Relaxed structures from a DFT study of an ordered alloy with N on 1 of 16 C sites in C (Fd-3m); neutral C15N cell of symmetry R3m, in shear on (111) along [11-2]

They can include metastable forms, forms that only their symmetry keeps from distorting, and reference structures, such as a clean host or a free molecule. Many lattices were held, and may come from another functional.

The crystal with its guest (C15N), relaxed in r2SCAN with the lattice free:
{"group": "R3m", "cell": {"a": 5.006, "c": 12.659}, "sites": [["C", "3a", 0, 0, 0.3761], ["C", "3a", 0, 0, 0.5019], ["C", "3a", 0, 0, 0.8569], ["C", "9b", 0.0019, 0.5009, 0.5001], ["C", "9b", 0.0028, 0.5014, 0.0008], ["C", "9b", 0.167, 0.334, 0.2098], ["C", "9b", 0.169, 0.3379, 0.7115], ["N", "3a", 0, 0, 0.0127]]}

The crystal with its guest (C15N, net moment 0.9 μB), relaxed in r2SCAN with the lattice free:
{"group": "R3m", "cell": {"a": 5.008, "c": 12.672}, "sites": [["C", "3a", 0, 0, 0.3753], ["C", "3a", 0, 0, 0.5011], ["C", "3a", 0, 0, 0.8557], ["C", "9b", 0.0018, 0.5009, 0.4993], ["C", "9b", 0.0027, 0.5014, 0.0001], ["C", "9b", 0.167, 0.3339, 0.2088], ["C", "9b", 0.1693, 0.3386, 0.7107], ["N", "3a", 0, 0, 0.0134]]}

The crystal with its guest (15 C and 1 N atoms, net moment 0.9 μB), relaxed in r2SCAN with its shear strain held at 1.4% and its other strains free:
16
Lattice="-1.5036 2.6292 4.1015 -1.3772 -2.4934 4.1015 2.9247 0.0679 4.1015" pbc="T T T"
C -0.011 0.057 1.52
C -0.745 1.306 2.053
C -0.628 1.141 3.508
C -0.711 -1.209 3.604
C 1.474 0.092 3.604
C 0.777 -1.214 4.108
C -1.43 0.065 4.092
C 0.709 1.34 4.091
C 0.779 -1.182 5.636
C -1.434 0.1 5.64
C 0.713 1.379 5.639
C 2.227 -1.18 6.141
C 0.017 0.113 6.153
C 0.025 0.134 7.686
N 1.468 -2.285 8.25
C -1.41 0.178 10.243

The crystal with its guest (15 C and 1 N atoms, net moment 0.9 μB), relaxed in r2SCAN with its shear strain held at 3.5% and its other strains free:
16
Lattice="-1.4128 2.6271 4.1009 -1.2905 -2.5037 4.1009 3.006 0.0617 4.1009" pbc="T T T"
C 0.022 0.054 1.519
C -0.7 1.306 2.055
C -0.552 1.137 3.512
C -0.635 -1.215 3.602
C 1.547 0.086 3.601
C -1.342 0.056 4.093
C 0.793 1.336 4.092
C 0.896 -1.192 5.634
C -1.313 0.09 5.641
C 0.832 1.372 5.64
C 2.352 -1.19 6.139
C 0.146 0.103 6.152
C 0.186 0.121 7.685
N 1.639 -2.3 8.243
C -0.55 1.406 8.207
C -1.191 0.163 10.24

The crystal with its guest (15 C and 1 N atoms, net moment 0.8 μB), relaxed in r2SCAN with its shear strain held at 7% and its other strains free:
16
Lattice="-1.2577 2.6251 4.1031 -1.1471 -2.5189 4.1031 3.1393 0.0531 4.1031" pbc="T T T"
C 0.078 0.05 1.52
C -0.623 1.305 2.06
C -0.427 1.133 3.521
C -0.509 -1.224 3.6
C 1.664 0.078 3.598
C 1.001 -1.231 4.108
C -1.194 0.044 4.098
C 0.935 1.332 4.096
C 1.089 -1.207 5.636
C -1.11 0.078 5.647
C 1.03 1.364 5.644
C 2.556 -1.204 6.139
C 0.362 0.089 6.157
C 0.455 0.105 7.691
N 1.924 -2.325 8.239
C -0.826 0.139 10.246

The crystal with its guest (15 C and 1 N atoms, net moment 0.8 μB), relaxed in r2SCAN with its shear strain held at 5.25% and its other strains free:
16
Lattice="-1.3356 2.6262 4.1011 -1.219 -2.5112 4.1011 3.0732 0.0575 4.1011" pbc="T T T"
C 0.049 0.052 1.518
C -0.661 1.305 2.057
C -0.489 1.134 3.516
C -0.572 -1.22 3.601
C 1.606 0.082 3.599
C 0.932 -1.226 4.107
C -1.269 0.05 4.094
C 0.864 1.334 4.093
C 0.993 -1.199 5.635
C -1.212 0.084 5.642
C 0.931 1.368 5.641
C 2.455 -1.197 6.138
C 0.254 0.096 6.153
C 0.32 0.114 7.686
N 1.781 -2.312 8.239
C -1.009 0.152 10.24

The crystal with its guest (15 C and 1 N atoms, net moment 0.8 μB), relaxed in r2SCAN with its shear strain held at 6.12% and its other strains free:
16
Lattice="-1.2972 2.6257 4.1021 -1.1829 -2.5152 4.1021 3.106 0.0553 4.1021" pbc="T T T"
C 0.063 0.051 1.519
C -0.642 1.306 2.059
C -0.459 1.134 3.518
C -0.54 -1.222 3.601
C 1.635 0.08 3.599
C 0.968 -1.229 4.107
C -1.232 0.047 4.096
C 0.899 1.332 4.094
C 1.041 -1.202 5.635
C -1.162 0.081 5.644
C 0.98 1.367 5.642
C 2.506 -1.201 6.139
C 0.307 0.093 6.155
C 0.387 0.109 7.688
N 1.852 -2.318 8.24
C -0.918 0.146 10.243

The crystal with its guest (15 C and 1 N atoms), relaxed in r2SCAN with its shear strain held at 9.63% and its other strains free:
16
Lattice="-1.1241 2.6077 4.1138 -1.0504 -2.5308 4.1138 3.2348 0.0385 4.1138" pbc="T T T"
C 0.135 0.04 1.541
C -0.559 1.298 2.065
C -0.353 1.152 3.548
C -0.409 -1.234 3.606
C 1.733 0.06 3.587
C 1.098 -1.243 4.117
C -1.088 0.032 4.114
C 1.047 1.317 4.108
C 1.23 -1.222 5.649
C -0.955 0.057 5.662
C 1.186 1.342 5.656
C 2.703 -1.224 6.158
C 0.526 0.065 6.173
C 0.656 0.077 7.71
N 2.152 -2.385 8.246
C -0.55 0.105 10.273

The crystal with its guest (15 C and 1 N atoms, net moment 0.6 μB), relaxed in r2SCAN with its shear strain held at 8.75% and its other strains free:
16
Lattice="-1.1762 2.6216 4.1071 -1.0771 -2.5263 4.1071 3.204 0.0476 4.1071" pbc="T T T"
C 0.109 0.047 1.525
C -0.583 1.304 2.063
C -0.368 1.136 3.529
C -0.444 -1.23 3.603
C 1.719 0.072 3.596
C 1.07 -1.237 4.112
C -1.121 0.038 4.104
C 1.007 1.327 4.101
C 1.185 -1.213 5.641
C 1.13 1.359 5.649
C -1.008 0.069 5.652
C 2.657 -1.213 6.145
C 0.47 0.08 6.163
C 0.589 0.094 7.697
N 2.069 -2.346 8.241
C -0.643 0.128 10.256

The crystal with its guest (C15N), relaxed in PBEsol with the lattice free:
{"group": "R3m", "cell": {"a": 5.001, "c": 12.624}, "sites": [["C", "3a", 0, 0, 0.1445], ["C", "3a", 0, 0, 0.5], ["C", "3a", 0, 0, 0.6256], ["C", "9b", 0.0005, 0.5002, 0.1253], ["C", "9b", 0.0044, 0.5022, 0.6238], ["C", "9b", 0.1672, 0.3345, 0.835], ["C", "9b", 0.168, 0.336, 0.3344], ["N", "3a", 0, 0, 0.9898]]}

The crystal with its guest (15 C and 1 N atoms), relaxed in PBEsol with its shear strain held at 1.4% and its other strains free:
16
Lattice="-1.4916 2.6164 4.0942 -1.3759 -2.4943 4.0942 2.9212 0.061 4.0942" pbc="T T T"
C -0.008 0.053 1.522
C -0.74 1.301 2.047
C -0.628 1.141 3.507
C -0.706 -1.21 3.595
C 1.47 0.084 3.594
C -1.426 0.057 4.087
C 0.715 1.331 4.086
C 0.778 -1.187 5.627
C -1.429 0.093 5.631
C 0.717 1.369 5.63
C 0.021 0.103 6.142
C 0.029 0.123 7.674
N 1.481 -2.314 8.225
C -0.715 1.399 8.194
C -1.398 0.161 10.225
C 0.733 1.429 10.224

The crystal with its guest (15 C and 1 N atoms), relaxed in PBEsol with its shear strain held at 3.5% and its other strains free:
16
Lattice="-1.398 2.6157 4.0927 -1.29 -2.5075 4.0927 3.0003 0.0541 4.0927" pbc="T T T"
C 0.027 0.05 1.52
C -0.694 1.3 2.049
C -0.555 1.136 3.513
C -0.63 -1.218 3.592
C 1.542 0.079 3.589
C 0.86 -1.226 4.098
C -1.339 0.049 4.088
C 0.799 1.327 4.086
C 0.894 -1.199 5.624
C -1.307 0.082 5.631
C 0.836 1.362 5.629
C 2.347 -1.199 6.126
C 0.15 0.092 6.14
C 0.19 0.109 7.673
N 1.653 -2.331 8.213
C -1.179 0.143 10.22

The crystal with its guest (15 C and 1 N atoms), relaxed in PBEsol with its shear strain held at 7% and its other strains free:
16
Lattice="-1.2386 2.6128 4.0965 -1.1485 -2.5253 4.0965 3.1308 0.0437 4.0965" pbc="T T T"
C 0.087 0.045 1.525
C -0.617 1.299 2.053
C -0.436 1.138 3.526
C -0.501 -1.229 3.593
C 1.657 0.068 3.585
C 0.998 -1.238 4.101
C 0.94 1.321 4.091
C 1.087 -1.215 5.628
C -1.103 0.065 5.638
C 1.036 1.351 5.635
C 2.55 -1.216 6.13
C 0.365 0.074 6.147
C 0.458 0.088 7.679
N 1.938 -2.362 8.212
C 1.937 0.08 8.191
C -0.813 0.118 10.229

The crystal with its guest (15 C and 1 N atoms), relaxed in PBEsol with its shear strain held at 5.25% and its other strains free:
16
Lattice="-1.3194 2.614 4.0937 -1.2184 -2.5175 4.0937 3.0658 0.0483 4.0937" pbc="T T T"
C 0.057 0.047 1.522
C -0.656 1.299 2.05
C -0.495 1.136 3.518
C -0.566 -1.225 3.592
C 1.6 0.073 3.587
C 0.929 -1.233 4.098
C -1.266 0.042 4.091
C 0.87 1.323 4.088
C 0.991 -1.208 5.625
C -1.205 0.073 5.634
C 0.936 1.356 5.631
C 2.449 -1.209 6.126
C 0.258 0.082 6.142
C 0.324 0.098 7.674
N 1.796 -2.348 8.211
C -0.997 0.129 10.222

The crystal with its guest (15 C and 1 N atoms), relaxed in PBEsol with its shear strain held at 6.12% and its other strains free:
16
Lattice="-1.2792 2.6138 4.0949 -1.1836 -2.5215 4.0949 3.098 0.0462 4.0949" pbc="T T T"
C 0.071 0.046 1.523
C -0.636 1.299 2.052
C -0.466 1.137 3.522
C -0.534 -1.227 3.592
C 1.628 0.071 3.586
C 0.963 -1.235 4.099
C -1.23 0.039 4.093
C 0.905 1.322 4.089
C 1.038 -1.211 5.626
C -1.154 0.069 5.636
C 0.985 1.354 5.633
C 2.499 -1.212 6.128
C 0.311 0.078 6.144
C 0.391 0.093 7.677
N 1.867 -2.355 8.211
C -0.906 0.124 10.225

The crystal with its guest (15 C and 1 N atoms), relaxed in PBEsol with its shear strain held at 8.75% and its other strains free:
16
Lattice="-1.1529 2.5992 4.1078 -1.0845 -2.528 4.1078 3.1972 0.0356 4.1078" pbc="T T T"
C 0.123 0.037 1.54
C -0.575 1.295 2.058
C -0.383 1.157 3.544
C -0.436 -1.234 3.6
C 1.705 0.055 3.582
C 1.061 -1.244 4.112
C 1.017 1.313 4.104
C 1.18 -1.223 5.642
C 1.142 1.336 5.648
C -1 0.054 5.652
C 2.648 -1.226 6.15
C 0.52 -2.502 6.151
C 0.475 0.061 6.163
C 0.595 0.073 7.699
N 2.082 -2.395 8.232
C 2.075 0.065 8.216

The crystal with its guest (15 C and 1 N atoms), relaxed in PBEsol with its shear strain held at 7.88% and its other strains free:
16
Lattice="-1.197 2.6093 4.1001 -1.1144 -2.5281 4.1001 3.1637 0.0406 4.1001" pbc="T T T"
C 0.103 0.042 1.529
C -0.596 1.298 2.055
C -0.407 1.143 3.532
C -0.469 -1.232 3.595
C 1.684 0.064 3.584
C 1.031 -1.241 4.104
C 0.977 1.318 4.095
C 1.134 -1.219 5.632
C -1.051 0.061 5.643
C 1.087 1.346 5.639
C 2.599 -1.22 6.136
C 0.42 0.069 6.152
C 0.526 0.082 7.686
N 2.01 -2.374 8.218
C 2.007 0.074 8.2
C -0.722 0.11 10.239

The crystal with its guest (15 C and 1 N atoms), relaxed in PBEsol with its shear strain held at 8.32% and its other strains free:
16
Lattice="-1.1752 2.6055 4.1031 -1.0986 -2.5287 4.1031 3.1805 0.0384 4.1031" pbc="T T T"
C 0.113 0.04 1.534
C -0.586 1.297 2.056
C -0.394 1.148 3.537
C -0.453 -1.233 3.597
C 1.695 0.061 3.583
C 1.046 -1.242 4.107
C 0.997 1.316 4.099
C 1.158 -1.221 5.636
C -1.025 0.058 5.647
C 1.114 1.342 5.643
C 2.624 -1.223 6.141
C 0.448 0.065 6.156
C 0.561 0.078 7.691
N 2.046 -2.383 8.223
C 2.042 0.07 8.206
C -0.677 0.105 10.246

The crystal with its guest (C15N), relaxed in RPBE with the lattice free:
{"group": "R3m", "cell": {"a": 5.049, "c": 12.763}, "sites": [["C", "3a", 0, 0, 0.3743], ["C", "3a", 0, 0, 0.5001], ["C", "3a", 0, 0, 0.8549], ["C", "9b", 0.0016, 0.5008, 0.4982], ["C", "9b", 0.0027, 0.5014, 0.9991], ["C", "9b", 0.167, 0.3339, 0.208], ["C", "9b", 0.1688, 0.3375, 0.7097], ["N", "3a", 0, 0, 0.0104]]}

The crystal with its guest (15 C and 1 N atoms), relaxed in RPBE with its shear strain held at 1.4% and its other strains free:
16
Lattice="-1.5115 2.6467 4.1343 -1.3887 -2.5164 4.1343 2.9486 0.0651 4.1343" pbc="T T T"
C -0.01 0.056 1.538
C -0.749 1.315 2.068
C -0.634 1.149 3.539
C -0.714 -1.217 3.631
C 1.481 0.09 3.63
C 0.783 -1.226 4.141
C -1.441 0.062 4.125
C 0.717 1.347 4.125
C 0.786 -1.195 5.681
C -1.445 0.098 5.686
C 0.72 1.387 5.685
C 0.094 -2.474 6.191
C 2.245 -1.193 6.19
C 0.018 0.111 6.202
C 0.026 0.131 7.749
N 1.494 -2.328 8.306

The crystal with its guest (15 C and 1 N atoms), relaxed in RPBE with its shear strain held at 3.5% and its other strains free:
16
Lattice="-1.4176 2.6453 4.1331 -1.3022 -2.5287 4.1331 3.0293 0.0583 4.1331" pbc="T T T"
C 0.025 0.053 1.537
C -0.703 1.313 2.07
C -0.559 1.145 3.544
C -0.638 -1.225 3.629
C 1.553 0.084 3.625
C 0.868 -1.234 4.139
C -1.353 0.054 4.127
C 0.803 1.343 4.125
C 0.903 -1.207 5.679
C -1.323 0.087 5.687
C 0.841 1.38 5.685
C 2.369 -1.205 6.187
C 0.148 0.099 6.202
C 0.188 0.117 7.747
N 1.667 -2.345 8.296
C -1.197 0.155 10.321

The crystal with its guest (15 C and 1 N atoms), relaxed in RPBE with its shear strain held at 7% and its other strains free:
16
Lattice="-1.2577 2.6431 4.1372 -1.1598 -2.5443 4.1372 3.1625 0.0494 4.1372" pbc="T T T"
C 0.085 0.049 1.543
C -0.624 1.314 2.075
C -0.51 -1.236 3.629
C 1.669 0.075 3.621
C -0.438 1.144 3.556
C 1.007 -1.245 4.142
C -1.205 0.042 4.135
C 0.946 1.337 4.131
C 1.097 -1.22 5.683
C -1.117 0.074 5.694
C 1.042 1.372 5.691
C 0.429 -2.509 6.194
C 2.575 -1.22 6.191
C 0.366 0.085 6.208
C 0.459 0.098 7.755
N 1.956 -2.372 8.296

The crystal with its guest (15 C and 1 N atoms), relaxed in RPBE with its shear strain held at 5.25% and its other strains free:
16
Lattice="-1.3388 2.6436 4.1342 -1.2302 -2.5378 4.1342 3.0962 0.0529 4.1342" pbc="T T T"
C 0.055 0.051 1.539
C -0.664 1.313 2.072
C -0.499 1.143 3.55
C -0.574 -1.232 3.628
C 1.611 0.079 3.622
C 0.938 -1.24 4.14
C -1.279 0.047 4.13
C 0.874 1.339 4.127
C 1 -1.215 5.68
C -1.22 0.079 5.689
C 0.941 1.375 5.687
C 2.473 -1.214 6.187
C 0.257 0.09 6.203
C 0.324 0.106 7.749
N 1.812 -2.36 8.294
C -1.013 0.142 10.323

The crystal with its guest (15 C and 1 N atoms), relaxed in RPBE with its shear strain held at 6.12% and its other strains free:
16
Lattice="-1.2987 2.6432 4.1356 -1.195 -2.5414 4.1356 3.1291 0.0509 4.1356" pbc="T T T"
C 0.07 0.05 1.541
C -0.644 1.313 2.073
C -0.542 -1.234 3.629
C 1.64 0.077 3.622
C -0.469 1.144 3.553
C 0.973 -1.243 4.141
C -1.242 0.045 4.132
C 0.91 1.338 4.128
C 1.048 -1.218 5.681
C -1.169 0.076 5.692
C 0.991 1.373 5.689
C 2.523 -1.217 6.189
C 0.311 0.087 6.206
C 0.391 0.102 7.752
N 1.884 -2.366 8.294
C -0.921 0.137 10.327

The crystal with its guest (15 C and 1 N atoms), relaxed in RPBE with its shear strain held at 9.19% and its other strains free:
16
Lattice="-1.1544 2.6321 4.1469 -1.0749 -2.5502 4.1469 3.2471 0.041 4.1469" pbc="T T T"
C 0.128 0.042 1.554
C -0.573 1.31 2.08
C -0.428 -1.243 3.636
C 1.734 0.064 3.618
C -0.366 1.157 3.573
C -1.114 0.034 4.147
C 1.039 1.331 4.141
C 1.091 -1.251 4.151
C 1.218 -1.229 5.695
C -0.988 0.061 5.707
C 1.172 1.358 5.702
C 0.555 -2.52 6.21
C 2.703 -1.231 6.208
C 0.504 0.07 6.222
C 0.63 0.083 7.772
N 2.137 -2.401 8.312

The crystal with its guest (15 C and 1 N atoms), relaxed in RPBE with its shear strain held at 8.75% and its other strains free:
16
Lattice="-1.1753 2.6351 4.1442 -1.0916 -2.5499 4.1442 3.2299 0.0426 4.1442" pbc="T T T"
C 0.119 0.044 1.551
C -0.583 1.311 2.078
C -0.445 -1.241 3.634
C 1.721 0.066 3.618
C -0.38 1.153 3.568
C 1.074 -1.25 4.149
C -1.132 0.036 4.143
C 1.021 1.332 4.138
C 1.193 -1.228 5.692
C -1.014 0.064 5.704
C 1.145 1.361 5.7
C 0.53 -2.519 6.205
C 2.677 -1.229 6.203
C 0.476 0.073 6.219
C 0.596 0.086 7.768
N 2.101 -2.396 8.307
